Relaxed structures: R-3m BaSiF6(10-10) on C2/c Nb2O5(111)

1 cell of BaSiF6(10-10) on 1 of Nb2O5(111), with [0001] along [1-10]; the film is strained by +4.6% and −2.7% in the plane and −0.3% along its normal. The learned potential PET-MAD placed the film on the substrate, for up to three pairs of terminations. DFT then relaxed up to 6 Å on each side of the interface, with the rest of the substrate held and the rest of the film rigid, and the same atoms of each slab alone.

The interface (9 Ba, 54 F, 24 Nb, 60 O and 9 Si atoms), relaxed in r2SCAN+rVV10:
156
Lattice="6.8332 0 0 -0.3883 7.3682 0 0 0 53.76" pbc="T T F"
O -0.254 6.371 7.388
O 2.692 7.025 7.53
O 6.514 2.395 7.832
O 1.671 4.183 7.963
O 4.66 4.442 8.139
Nb -0.199 4.576 8.198
Nb 6.727 0.646 8.379
O 3.405 2.09 8.823
Nb 3.178 3.858 9.124
Nb 3.293 0.105 9.169
O 5.26 0.157 9.335
O 1.313 0.682 9.569
O -0.064 5.028 9.889
O 2.535 5.734 10.073
O 1.753 3.264 10.726
O 4.32 3.903 10.862
O 3.353 1.001 11.352
Nb 1.397 1.613 11.643
O 6.299 1.596 11.59
Nb 1.265 5.206 11.639
O 0.848 6.925 11.95
O 4.806 6.37 12.161
Nb 4.864 0.742 12.525
O -0.214 4.363 12.531
Nb 4.718 4.37 12.56
O 2.693 5.004 12.895
O 1.722 2.103 13.322
O 4.289 2.685 13.449
O 3.504 0.209 14.07
O 6.071 0.791 14.197
O 4.711 5.258 14.625
O 0.795 5.88 14.916
Nb 2.707 5.877 14.925
Nb 2.931 2.139 14.982
O 2.591 3.87 15.35
O 6.547 3.267 15.475
Nb 6.207 4.998 15.843
O 1.51 1.257 15.909
Nb 6.431 1.26 15.9
O 4.427 1.879 16.2
O 3.067 6.347 16.628
O 5.634 6.928 16.755
O 4.849 4.453 17.375
O 0.583 5.034 17.503
O 6.445 2.133 17.93
O 2.529 2.755 18.221
Nb 4.441 2.752 18.23
Nb 4.277 6.382 18.287
O 4.325 0.746 18.655
O 1.448 0.142 18.781
Nb 1.108 1.874 19.149
Nb 0.943 5.504 19.206
O 2.856 5.501 19.215
O 5.773 6.123 19.506
O 4.801 3.222 19.933
O 0.535 3.803 20.061
O 6.583 1.328 20.681
O 2.317 1.909 20.808
O 0.957 6.376 21.236
O 3.87 7.016 21.543
Nb 6.015 3.264 21.61
Nb 5.78 7.005 21.557
O 5.677 5.003 21.96
O 2.791 4.428 22.117
Nb 2.648 2.393 22.493
O 4.577 2.411 22.534
Nb 2.428 6.153 22.467
O 0.677 2.99 22.81
O 6.565 0.099 23.26
O 2.283 0.726 23.382
O 1.151 5.612 24.066
O 3.744 6.267 24.11
O 2.709 3.337 24.528
O 5.647 3.949 24.746
Nb 0.917 0.121 24.962
Nb 0.751 3.893 24.971
O 0.639 1.904 25.401
O 4.572 1.487 25.548
Nb 4.199 3.28 25.655
Nb 3.926 6.763 25.804
O 5.942 6.809 25.95
O 2.037 7.203 26.117
O 3.83 5.03 26.583
O 0.88 4.217 26.68
F 2.911 2.236 27.302
F 5.025 3.029 27.777
F 4.71 0.668 27.982
Ba 0.541 2.049 28.43
Si 3.932 2.007 28.664
F 5.094 5.609 29.216
F 2.841 0.951 29.343
F 3.134 3.319 29.322
F 0.328 4.481 29.841
F 0.253 6.86 29.75
F 5.024 1.974 29.921
Si 6.134 5.679 30.507
Ba 2.74 5.715 30.556
F 0.793 2.012 31.234
F 5.148 6.889 31.214
F 5.215 4.485 31.288
F 2.747 3.231 31.946
F 0.342 5.745 31.862
F 2.797 0.843 31.966
Si 1.772 2.034 32.619
Ba 5.198 2.03 32.643
F 0.795 0.847 33.308
F 0.746 3.214 33.297
F 2.858 5.709 33.289
F 2.766 2.051 33.999
F 4.873 4.541 33.993
F 4.83 6.909 33.984
Ba 0.437 5.718 34.669
Si 3.852 5.721 34.671
F 5.33 2.025 35.341
F 2.829 6.899 35.348
F 2.878 4.531 35.359
F 0.512 0.857 36.044
F 0.468 3.225 36.036
F 4.849 5.735 36.05
Ba 2.909 2.034 36.72
Si 6.324 2.037 36.723
F 5.35 0.847 37.411
F 5.301 3.214 37.4
F 0.581 5.709 37.392
F 0.488 2.051 38.102
F 2.596 4.541 38.096
F 2.552 6.909 38.088
Si 1.574 5.721 38.774
Ba 4.993 5.718 38.772
F 3.052 2.025 39.444
F 0.6 4.531 39.462
F 0.552 6.899 39.452
F 5.068 0.857 40.148
F 5.024 3.225 40.139
F 2.571 5.735 40.154
Ba 0.64 2.037 40.844
Si 4.047 2.037 40.818
F 3.076 0.845 41.509
F 3.037 3.225 41.496
F 5.032 5.712 41.616
F 5.048 2.053 42.2
F 0.212 4.529 42.227
F 0.178 6.934 42.187
Ba 2.624 5.725 42.905
Si 6.085 5.742 42.955
F 0.872 2.022 43.564
F 5.108 4.565 43.703
F 5.068 6.932 43.663
F 0.293 5.769 44.248
F 2.852 0.827 44.294
F 2.813 3.245 44.273
Ba 5.287 2.065 44.832
Si 1.838 2.035 45.007
F 0.821 3.214 45.632
F 0.834 0.873 45.655
F 2.9 2.054 46.308

The strained slab of R-3m BaSiF6(10-10) alone (9 Ba, 54 F and 9 Si atoms), relaxed in r2SCAN+rVV10:
72
Lattice="6.8332 0 0 -0.3883 7.3682 0 0 0 33.6" pbc="T T F"
F 2.94 2.022 7.245
F 5.015 0.86 7.924
F 5.008 3.203 7.897
Si 3.999 2.043 8.541
Ba 0.551 2.011 8.699
F 3.021 0.836 9.28
F 2.986 3.252 9.255
F 5.152 5.682 9.289
F 0.329 6.892 9.835
F 0.376 4.52 9.872
F 4.965 2.056 9.983
Ba 2.818 5.724 10.626
Si 6.192 5.709 10.58
F 0.789 2.029 11.324
F 5.268 4.516 11.347
F 5.23 6.918 11.308
F 0.41 5.74 11.919
F 2.797 0.857 12.032
F 2.754 3.244 12.019
Si 1.788 2.046 12.705
Ba 5.197 2.042 12.682
F 0.812 0.858 13.385
F 0.763 3.225 13.374
F 2.876 5.719 13.367
F 2.783 2.061 14.076
F 4.891 4.551 14.07
F 4.847 6.92 14.062
Ba 0.455 5.728 14.746
Si 3.87 5.732 14.749
F 5.348 2.035 15.419
F 2.896 4.542 15.437
F 2.847 6.909 15.426
F 0.53 0.867 16.122
F 0.486 3.236 16.114
F 4.867 5.745 16.128
Ba 2.927 2.044 16.798
Si 6.342 2.048 16.801
F 5.368 0.858 17.489
F 5.319 3.225 17.478
F 0.598 5.719 17.47
F 0.505 2.061 18.18
F 2.613 4.551 18.174
F 2.57 6.92 18.166
Ba 5.01 5.728 18.85
Si 1.592 5.732 18.852
F 3.07 2.035 19.522
F 0.618 4.542 19.541
F 0.569 6.909 19.529
F 5.085 0.867 20.226
F 5.041 3.236 20.217
F 2.589 5.745 20.232
Ba 0.657 2.048 20.922
Si 4.064 2.047 20.896
F 3.093 0.855 21.587
F 3.055 3.236 21.574
F 5.05 5.722 21.694
F 5.065 2.063 22.278
F 0.23 4.539 22.305
F 0.195 6.945 22.265
Ba 2.642 5.736 22.983
Si 6.103 5.752 23.033
F 0.889 2.033 23.642
F 5.085 6.943 23.741
F 5.125 4.576 23.781
F 0.31 5.779 24.326
F 2.87 0.838 24.372
F 2.831 3.256 24.351
Ba 5.304 2.076 24.91
Si 1.856 2.045 25.085
F 0.851 0.884 25.733
F 0.838 3.224 25.71
F 2.918 2.064 26.386
